Relaxed structures from a DFT study of interstitial Mg at the threading screw (c-type) dislocation in GaN (P63mc)

They can include metastable forms and reference structures, such as a clean host or a free molecule. Learned potentials proposed many of the starting structures, and made any amorphous part.

The defect in the dipole's cell (Ga336MgN336, charge -2), relaxed in r2SCAN:
673
Lattice="17.5781 -19.2567 2.5678 20.6375 19.2567 -2.5087 0 0 10.3674" pbc="T T T"
N 16.975 10.517 -1.354
N 15.39 13.273 -1.422
N 23.317 10.566 -1.294
N 24.895 13.342 -1.283
N 20.152 10.536 -1.248
N 18.57 13.282 -1.211
N 21.73 13.319 -1.163
N 20.128 16.072 -0.96
N 23.294 16.097 -0.99
Ga 13.752 8.682 -0.932
Ga 26.507 8.765 -0.854
Ga 15.351 11.43 -0.822
Ga 15.347 5.939 -0.665
Ga 16.945 8.688 -0.693
Ga 23.328 8.732 -0.652
Ga 24.92 11.494 -0.717
Ga 24.918 5.999 -0.649
Ga 20.141 8.705 -0.597
Ga 18.546 11.435 -0.631
Ga 21.733 11.466 -0.595
Ga 16.956 14.166 -0.606
Ga 18.546 5.955 -0.509
Ga 21.737 5.973 -0.502
Ga 20.134 14.201 -0.47
Ga 23.321 14.228 -0.506
Ga 16.959 3.208 -0.327
Ga 20.151 3.221 -0.274
Ga 23.332 3.242 -0.333
Ga 18.526 16.94 -0.263
N 4.238 3.238 -0.248
Ga 21.706 16.964 -0.229
Ga 12.199 0.466 0.027
Ga 15.389 0.468 -0.004
Ga 18.574 0.47 0.007
Ga 21.746 0.481 0.012
Ga 24.89 0.513 -0.02
N 7.485 3.225 0.054
N 32.852 3.253 0.138
N 9.259 0.387 0.236
Ga 2.624 2.288 0.237
Ga 17.012 -2.279 0.329
Ga 23.381 -2.268 0.369
Ga 5.82 2.286 0.354
Ga 34.474 2.258 0.427
Ga 13.829 -2.274 0.492
N 9.046 5.939 0.493
N 31.245 5.991 0.549
Ga 26.555 -2.259 0.577
Ga 31.282 2.231 0.714
N 10.617 8.681 0.681
Ga 24.974 -5.035 0.764
N 8.946 -3.131 0.787
N 10.734 3.209 0.796
N 29.623 3.228 0.751
N 29.66 8.751 0.779
N 7.429 -5.904 0.936
Ga 12.247 -5.005 0.925
Ga 10.635 -2.231 0.947
Ga 9.046 2.382 0.862
Ga 7.388 5.023 0.868
Ga 32.887 5.05 0.936
N 12.223 5.931 0.961
N 28.072 5.984 0.994
N 13.795 8.675 1.023
Ga 28.136 -5.06 1.148
N 31.405 -3.203 1.084
Ga 8.981 7.763 1.14
N 26.485 8.746 1.1
N 15.395 11.409 1.131
Ga 10.653 -7.743 1.17
N 24.9 11.505 1.237
N 5.811 -3.153 1.322
N 15.377 5.907 1.292
N 24.913 5.956 1.306
N 16.97 8.668 1.261
N 23.32 8.72 1.301
N 18.571 11.423 1.321
N 17.015 14.136 1.344
Ga 29.742 -7.813 1.421
Ga 9.064 -4.966 1.38
Ga 29.701 -2.328 1.42
N 13.807 3.129 1.435
N 26.524 3.169 1.377
Ga 10.581 5.015 1.382
Ga 29.724 5.045 1.394
N 18.56 5.922 1.445
N 20.149 8.688 1.356
N 21.732 11.473 1.358
N 23.312 14.255 1.448
Ga 7.475 -7.745 1.522
N 34.565 -3.225 1.465
N 21.74 5.94 1.452
Ga 12.164 7.77 1.523
N 20.149 14.222 1.484
Ga 31.335 -5.064 1.648
N 16.981 3.158 1.629
N 23.346 3.181 1.623
Ga 28.117 7.826 1.591
Ga 13.758 10.512 1.625
N 7.16 -0.364 1.669
N 28.218 0.347 1.66
N 20.164 3.174 1.681
Ga 26.524 10.581 1.739
N 18.563 16.975 1.693
N 21.719 17.003 1.725
Ga 5.875 -5.017 1.796
N 32.967 -0.463 1.829
N 4.161 -0.385 1.809
Ga 15.35 7.767 1.829
Ga 15.375 13.226 1.805
Ga 7.397 -2.244 1.896
N 1.026 -0.41 1.852
N 36.086 -0.425 1.905
N 24.966 0.412 1.941
Ga 28.179 2.295 1.875
Ga 13.754 5.017 1.861
Ga 26.541 5.056 1.854
Ga 24.936 7.813 1.872
Ga 16.957 10.505 1.877
Ga 23.34 10.559 1.937
Ga 24.931 13.326 1.946
N 29.477 -0.388 1.968
N 12.252 0.28 1.984
N 15.418 0.391 1.952
N 18.594 0.416 1.962
N 21.777 0.422 1.969
Ga 18.551 7.778 1.994
Ga 21.748 7.795 2.009
Ga 20.155 10.524 1.986
Ga 18.573 13.236 2.026
Ga 32.953 -2.371 2.099
Ga 12.233 2.214 2.054
Ga 16.955 5.033 2.094
Ga 23.348 5.056 2.099
Ga 21.743 13.295 2.067
Ga 4.248 -2.273 2.192
N 2.608 2.353 2.194
Ga 20.153 5.044 2.166
Ga 23.325 16.06 2.238
N 15.397 -16.024 2.33
N 18.603 -16.021 2.261
N 17.021 -2.335 2.284
N 20.21 -2.327 2.26
N 23.404 -2.329 2.329
Ga 8.806 0.349 2.314
Ga 15.386 2.285 2.317
Ga 24.958 2.313 2.289
N 5.794 2.382 2.304
Ga 20.143 16.03 2.269
N 13.842 -2.36 2.443
Ga 18.571 2.297 2.398
Ga 21.762 2.306 2.398
N 34.44 2.334 2.39
N 16.998 -13.285 2.526
N 20.204 -13.287 2.519
N 18.616 -5.068 2.49
N 21.807 -5.069 2.528
Ga 31.361 0.357 2.54
N 18.606 -10.547 2.619
N 17.015 -7.805 2.645
N 20.21 -7.809 2.62
N 15.424 -5.074 2.597
N 26.62 -2.374 2.555
Ga 2.599 0.464 2.592
Ga 5.715 0.478 2.588
N 13.803 -13.264 2.71
N 23.416 -13.3 2.69
N 21.809 -10.554 2.685
N 15.41 -10.535 2.713
N 23.405 -7.816 2.748
N 24.995 -5.074 2.72
Ga 17.009 -0.452 2.704
Ga 26.55 -0.454 2.7
Ga 20.186 -0.446 2.702
Ga 23.368 -0.438 2.722
Ga 34.503 0.429 2.668
Ga 37.659 0.451 2.663
Ga 17.012 -16.974 2.813
N 13.818 -7.801 2.819
Ga 13.848 -0.458 2.761
N 8.955 2.272 2.818
N 31.243 2.254 2.774
N 7.415 5.057 2.821
N 25.005 -10.575 2.907
N 12.236 -5.08 2.877
N 10.681 -2.417 2.907
N 32.837 5.067 2.882
N 12.207 -10.516 2.952
N 26.583 -7.85 3.015
Ga 18.618 -3.199 2.982
Ga 21.797 -3.195 3.008
Ga 4.193 3.211 2.98
Ga 18.602 -14.222 3.075
N 10.613 -7.755 3.126
N 28.156 -5.175 3.1
Ga 15.448 -3.204 3.077
Ga 10.72 -0.529 3.114
N 9.026 7.758 3.098
Ga 15.418 -14.224 3.162
Ga 21.785 -14.226 3.151
Ga 20.196 -11.47 3.248
Ga 17.03 -5.954 3.215
Ga 20.205 -5.954 3.184
Ga 24.977 -3.189 3.165
Ga 17.015 -11.467 3.259
Ga 18.612 -8.712 3.267
Ga 21.79 -8.716 3.323
Ga 23.378 -5.958 3.3
N 9.011 -4.98 3.339
N 29.816 -2.717 3.328
Ga 7.37 3.177 3.268
Ga 32.835 3.171 3.303
N 10.626 4.97 3.342
Ga 23.375 -11.483 3.401
Ga 13.835 -11.447 3.429
Ga 15.434 -8.705 3.365
N 29.784 -7.836 3.377
Ga 13.857 -5.959 3.402
Ga 12.305 -3.229 3.377
N 29.649 5.025 3.354
Ga 24.958 -8.742 3.529
N 7.434 -7.74 3.479
N 12.206 7.743 3.481
N 28.073 7.813 3.543
Ga 12.243 -8.684 3.602
Ga 26.518 -6.016 3.586
N 31.415 -5.134 3.595
N 13.793 10.512 3.581
Ga 10.656 -11.442 3.734
Ga 10.658 -5.916 3.747
Ga 28.093 -3.365 3.653
Ga 8.977 5.916 3.719
N 26.49 10.579 3.692
Ga 28.146 -8.74 3.85
N 5.845 -4.971 3.753
N 27.996 2.25 3.844
N 13.801 4.98 3.819
N 26.476 5.042 3.809
Ga 31.289 5.964 3.776
N 15.382 7.753 3.784
N 24.904 7.805 3.825
N 16.973 10.52 3.83
N 15.385 13.281 3.759
Ga 9.066 -8.674 3.933
N 7.427 -2.165 3.855
Ga 29.531 -0.95 3.856
N 18.561 7.77 3.946
Ga 10.571 8.683 3.909
N 20.15 10.538 3.938
N 23.32 10.562 3.89
N 24.897 13.336 3.9
Ga 29.746 -6.005 3.996
Ga 9.081 -3.153 3.992
N 33.077 -2.474 4.024
N 12.247 2.175 3.997
Ga 10.567 3.135 3.992
Ga 29.666 3.203 4.018
N 16.975 5.006 4.048
N 21.735 7.788 3.961
Ga 29.703 8.742 4.006
N 18.561 13.29 3.979
N 21.729 13.318 4.021
N 4.254 -2.228 4.146
N 20.15 5.022 4.118
N 23.318 5.036 4.051
Ga 7.479 -5.915 4.163
N 24.893 2.278 4.24
Ga 12.155 5.921 4.189
Ga 28.111 5.987 4.21
N 20.124 16.074 4.223
N 23.293 16.095 4.194
Ga 31.372 -3.324 4.324
N 31.336 -0.418 4.275
N 15.392 2.244 4.27
Ga 13.752 8.684 4.252
Ga 26.52 8.744 4.324
N 18.569 2.262 4.351
N 21.741 2.272 4.351
Ga 15.348 11.436 4.36
Ga 5.896 -3.167 4.548
N 2.639 0.504 4.544
N 5.843 0.537 4.52
Ga 15.348 5.939 4.519
Ga 24.929 5.989 4.534
Ga 16.945 8.69 4.491
Ga 23.333 8.727 4.531
Ga 24.925 11.486 4.465
N 34.491 0.476 4.616
N 37.671 0.493 4.617
Ga 26.518 3.257 4.602
Ga 20.142 8.706 4.587
Ga 18.543 11.44 4.555
Ga 21.735 11.465 4.589
Ga 16.942 14.179 4.59
Ga 34.594 -3.347 4.718
N 13.781 -0.506 4.717
N 16.985 -0.489 4.658
N 20.167 -0.484 4.656
N 23.326 -0.483 4.675
N 26.412 -0.497 4.664
Ga 13.748 3.194 4.658
Ga 18.547 5.955 4.674
Ga 21.741 5.972 4.681
Ga 20.132 14.203 4.714
Ga 23.322 14.225 4.677
N 16.995 -16.915 4.772
Ga 23.337 3.239 4.849
N 18.604 -3.225 4.936
Ga 7.503 -0.4 4.908
Ga 28.003 0.521 4.872
N 4.235 3.239 4.937
Ga 16.96 3.208 4.856
Ga 20.153 3.22 4.909
Ga 18.52 16.943 4.918
N 18.596 -14.175 5.029
N 15.398 -3.227 5.032
N 21.806 -3.227 4.965
Ga 33.047 -0.73 4.97
Ga 4.254 -0.445 5.043
Ga 21.704 16.964 4.955
N 15.398 -14.183 5.118
N 21.792 -14.168 5.104
N 20.211 -5.967 5.138
N 25.012 -3.232 5.127
Ga 1.054 -0.461 5.081
Ga 36.092 -0.482 5.129
N 10.462 -0.402 5.095
N 17.002 -11.441 5.213
N 20.202 -11.441 5.201
N 18.608 -8.704 5.22
N 17.008 -5.962 5.169
Ga 12.199 0.465 5.21
Ga 15.389 0.468 5.18
Ga 18.575 0.47 5.191
Ga 21.748 0.481 5.197
Ga 24.895 0.509 5.164
N 7.484 3.227 5.238
N 15.405 -8.696 5.318
N 21.809 -8.711 5.276
N 23.413 -5.975 5.257
N 12.169 -3.196 5.34
N 32.792 3.338 5.285
N 23.402 -11.457 5.355
N 13.802 -11.434 5.382
N 13.799 -5.951 5.358
N 9.259 0.387 5.42
Ga 2.619 2.289 5.421
Ga 18.59 -16.051 5.49
N 25.006 -8.734 5.485
N 26.604 -5.987 5.545
Ga 17.012 -2.28 5.513
Ga 20.199 -2.279 5.489
Ga 5.818 2.287 5.538
Ga 15.402 -16.065 5.566
N 12.201 -8.685 5.557
N 28.225 -3.215 5.623
Ga 23.383 -2.27 5.555
Ga 34.395 2.284 5.609
Ga 20.187 -13.298 5.749
N 10.609 -11.446 5.69
N 10.592 -5.919 5.706
Ga 18.614 -5.031 5.72
Ga 13.829 -2.276 5.675
Ga 30.639 0.545 5.672
N 9.047 5.943 5.678
N 31.222 6.031 5.736
Ga 17.005 -13.302 5.756
Ga 18.605 -10.544 5.85
N 28.194 -8.744 5.808
Ga 15.43 -5.029 5.827
Ga 21.797 -5.033 5.758
Ga 26.559 -2.258 5.771
Ga 13.828 -13.296 5.926
Ga 23.371 -13.31 5.918
Ga 15.425 -10.537 5.941
Ga 21.788 -10.549 5.916
N 9.022 -8.68 5.888
Ga 17.021 -7.784 5.875
Ga 20.203 -7.789 5.851
N 10.618 8.691 5.865
Ga 13.836 -7.776 6.049
Ga 23.386 -7.796 5.978
N 29.788 -5.979 5.955
Ga 24.974 -5.033 5.95
N 8.946 -3.134 5.971
Ga 9.046 2.383 6.046
N 10.733 3.211 5.98
N 29.451 3.433 5.967
N 29.649 8.772 5.962
Ga 24.973 -10.568 6.138
N 7.43 -5.911 6.119
Ga 12.246 -5.008 6.109
Ga 10.634 -2.233 6.131
Ga 7.389 5.026 6.052
Ga 32.897 5.126 6.106
N 12.223 5.935 6.144
Ga 12.24 -10.526 6.178
Ga 26.561 -7.809 6.249
Ga 31.205 2.705 6.249
N 27.999 6.068 6.159
N 13.795 8.684 6.207
Ga 28.142 -5.041 6.34
N 31.36 -3.185 6.269
Ga 8.983 7.769 6.324
N 26.459 8.778 6.277
N 15.393 11.428 6.314
Ga 10.652 -7.751 6.353
N 16.967 8.676 6.444
N 24.889 11.517 6.419
N 5.811 -3.156 6.506
N 15.376 5.911 6.475
N 24.891 5.972 6.488
N 20.141 8.698 6.539
N 23.309 8.728 6.484
N 18.558 11.448 6.507
N 21.725 11.479 6.541
N 16.984 14.201 6.539
Ga 29.739 -7.811 6.604
Ga 9.063 -4.969 6.563
N 13.807 3.131 6.618
N 26.475 3.199 6.557
Ga 10.581 5.018 6.565
Ga 29.644 5.202 6.613
N 18.556 5.926 6.628
N 21.731 5.946 6.635
N 23.305 14.26 6.631
Ga 7.477 -7.753 6.705
N 34.536 -3.208 6.674
Ga 29.707 -2.286 6.698
Ga 12.164 7.775 6.707
N 20.141 14.231 6.666
Ga 31.33 -5.054 6.815
N 16.98 3.16 6.813
N 23.332 3.185 6.806
Ga 28.087 7.88 6.778
Ga 13.759 10.521 6.809
N 7.16 -0.366 6.852
N 32.904 -0.419 6.922
N 28.192 0.378 6.851
N 20.159 3.176 6.864
Ga 26.512 10.601 6.924
N 18.559 16.989 6.87
N 21.714 17.003 6.909
Ga 5.875 -5.02 6.979
N 1.023 -0.409 7.036
N 4.16 -0.387 6.992
Ga 13.753 5.019 7.045
Ga 26.517 5.084 7.041
Ga 15.349 7.771 7.012
Ga 15.37 13.244 6.994
Ga 7.396 -2.246 7.08
N 36.084 -0.419 7.085
N 29.519 -0.302 7.091
N 15.419 0.392 7.136
N 18.596 0.416 7.146
N 24.98 0.417 7.127
Ga 28.119 2.352 7.087
Ga 24.925 7.826 7.055
Ga 16.953 10.515 7.061
Ga 23.332 10.566 7.12
Ga 24.925 13.334 7.13
N 12.253 0.282 7.167
N 21.78 0.424 7.153
Ga 12.232 2.216 7.237
Ga 18.547 7.782 7.177
Ga 21.74 7.802 7.192
Ga 20.145 10.537 7.168
Ga 18.551 13.269 7.206
Ga 32.91 -2.3 7.282
Ga 16.953 5.035 7.278
Ga 20.148 5.047 7.349
Ga 23.337 5.062 7.282
Ga 21.735 13.301 7.251
N 18.591 -16.023 7.447
Ga 4.247 -2.275 7.375
N 20.214 -2.326 7.444
N 2.605 2.353 7.377
Ga 23.321 16.062 7.421
N 15.363 -16.031 7.527
N 17.023 -2.334 7.467
N 23.415 -2.327 7.513
Ga 8.805 0.349 7.497
Ga 15.385 2.286 7.5
Ga 24.94 2.32 7.475
N 5.793 2.381 7.487
Ga 20.131 16.036 7.452
N 13.843 -2.359 7.626
Ga 18.569 2.298 7.581
Ga 21.756 2.308 7.582
N 34.391 2.352 7.575
N 16.995 -13.286 7.71
N 20.203 -13.286 7.703
N 18.619 -5.067 7.673
N 21.814 -5.066 7.712
N 26.646 -2.351 7.748
N 18.607 -10.546 7.803
N 17.018 -7.801 7.827
N 20.213 -7.808 7.804
N 15.426 -5.072 7.78
Ga 34.493 0.417 7.828
Ga 2.598 0.463 7.776
Ga 5.715 0.477 7.771
N 23.417 -13.296 7.874
N 13.811 -13.234 7.88
N 21.811 -10.551 7.869
N 15.415 -10.526 7.893
N 23.411 -7.809 7.932
N 25.009 -5.062 7.905
Ga 13.849 -0.457 7.945
Ga 17.01 -0.451 7.887
Ga 20.188 -0.446 7.886
Ga 23.375 -0.435 7.904
Ga 26.566 -0.443 7.915
Ga 37.658 0.452 7.851
Ga 16.993 -16.974 7.998
N 13.82 -7.796 8.002
Mg 31.661 0.782 8.042
N 8.954 2.271 8.001
N 7.416 5.057 8.005
N 25.011 -10.562 8.093
N 12.207 -10.502 8.134
N 12.236 -5.077 8.06
N 10.681 -2.415 8.09
N 32.874 5.187 8.062
N 26.6 -7.815 8.203
Ga 18.621 -3.198 8.165
Ga 21.805 -3.193 8.192
N 31.194 2.707 8.152
Ga 4.191 3.21 8.163
Ga 15.41 -14.22 8.343
Ga 18.599 -14.222 8.258
Ga 21.786 -14.224 8.335
N 10.612 -7.747 8.309
N 28.204 -5.076 8.296
Ga 15.449 -3.202 8.26
Ga 24.999 -3.179 8.35
Ga 10.72 -0.527 8.297
N 9.027 7.759 8.281
Ga 17.015 -11.466 8.442
Ga 20.198 -11.469 8.432
Ga 17.033 -5.951 8.398
Ga 20.21 -5.952 8.367
Ga 15.438 -8.698 8.547
Ga 18.615 -8.71 8.451
Ga 21.795 -8.713 8.506
Ga 23.389 -5.951 8.484
N 9.01 -4.977 8.523
Ga 7.37 3.176 8.451
N 10.627 4.97 8.526
Ga 23.379 -11.476 8.584
Ga 13.841 -11.424 8.61
N 29.787 -7.814 8.561
Ga 13.858 -5.955 8.585
Ga 12.306 -3.226 8.56
N 29.927 -2.447 8.647
Ga 32.907 3.346 8.57
N 29.596 5.167 8.56
Ga 24.971 -8.724 8.711
N 7.428 -7.73 8.662
N 12.206 7.742 8.664
N 28.052 7.86 8.732
Ga 12.244 -8.672 8.785
Ga 26.557 -5.967 8.764
N 31.418 -5.094 8.769
N 13.795 10.51 8.764
Ga 10.651 -11.406 8.919
Ga 10.658 -5.91 8.931
N 5.841 -4.967 8.937
Ga 28.193 -3.241 8.855
Ga 8.977 5.916 8.902
N 26.482 10.596 8.878
Ga 28.151 -8.728 9.034
N 7.426 -2.164 9.038
N 27.989 2.312 9.025
N 13.801 4.98 9.002
N 26.463 5.069 8.997
Ga 31.288 6.011 8.96
N 15.382 7.752 8.967
N 24.897 7.816 9.01
Ga 9.062 -8.657 9.117
N 18.561 7.769 9.129
N 21.733 7.789 9.144
Ga 10.572 8.683 9.093
Ga 29.756 -5.982 9.182
Ga 9.081 -3.15 9.175
N 33.006 -2.272 9.232
Ga 29.81 -0.603 9.207
N 12.247 2.175 9.18
Ga 10.567 3.135 9.176
Ga 29.641 3.331 9.171
N 16.974 5.006 9.231
N 23.312 5.04 9.235
Ga 29.698 8.761 9.191
Ga 7.477 -5.908 9.348
N 4.252 -2.227 9.33
N 20.147 5.022 9.302
N 24.887 2.287 9.427
Ga 12.155 5.921 9.372
Ga 28.081 6.043 9.41
Ga 31.407 -3.306 9.521
N 15.391 2.245 9.454
N 18.568 2.263 9.535
N 21.738 2.273 9.536
Ga 5.894 -3.165 9.732
N 2.641 0.503 9.728
N 5.844 0.537 9.704
N 16.984 -0.489 9.842
N 20.166 -0.483 9.839
N 34.509 0.484 9.797
N 37.676 0.493 9.803
Ga 13.747 3.194 9.841
Ga 26.511 3.272 9.785
Ga 34.539 -3.25 9.884
N 13.781 -0.505 9.9
N 23.322 -0.482 9.857
N 26.411 -0.485 9.869
N 16.986 -16.914 9.955
N 31.327 0.429 9.975
Ga 28.029 0.523 10.048
N 18.604 -3.224 10.119
N 21.805 -3.226 10.148
Ga 7.503 -0.4 10.091
N 18.597 -14.174 10.212
N 15.399 -3.225 10.216
Ga 4.255 -0.445 10.227
N 15.398 -14.173 10.299
N 21.792 -14.169 10.288
N 20.212 -5.966 10.321
N 25.008 -3.232 10.309
Ga 1.056 -0.462 10.265
Ga 32.926 -0.528 10.257
Ga 36.09 -0.482 10.313
N 10.463 -0.401 10.278
N 17.005 -11.437 10.396
N 20.203 -11.441 10.384
N 18.61 -8.702 10.404
N 17.011 -5.957 10.352
N 23.413 -5.974 10.44
N 23.403 -11.458 10.538
N 15.412 -8.682 10.5
N 21.81 -8.711 10.46
N 13.8 -5.945 10.541
N 12.169 -3.193 10.523
N 13.817 -11.394 10.564
Ga 15.395 -16.061 10.738
Ga 18.588 -16.051 10.673
N 12.203 -8.669 10.741
N 25.006 -8.734 10.666
N 26.604 -5.989 10.72
Ga 20.198 -2.278 10.672
N 28.22 -3.229 10.799
Ga 17.01 -13.299 10.938
Ga 20.188 -13.298 10.932
N 10.608 -11.405 10.874
N 10.592 -5.912 10.889
Ga 18.615 -5.029 10.903
Ga 21.797 -5.032 10.941
Ga 18.608 -10.542 11.033
N 28.197 -8.743 10.991
Ga 20.205 -7.788 11.034
Ga 15.432 -5.026 11.011
Ga 23.371 -13.31 11.101
Ga 13.863 -13.239 11.123
Ga 15.438 -10.517 11.128
Ga 21.789 -10.549 11.099
N 9.019 -8.663 11.073
Ga 17.026 -7.777 11.06
N 29.796 -5.978 11.139
Ga 13.84 -7.768 11.233
Ga 23.386 -7.797 11.161
Ga 24.973 -10.57 11.32
Ga 12.246 -10.506 11.364
Ga 26.559 -7.813 11.429
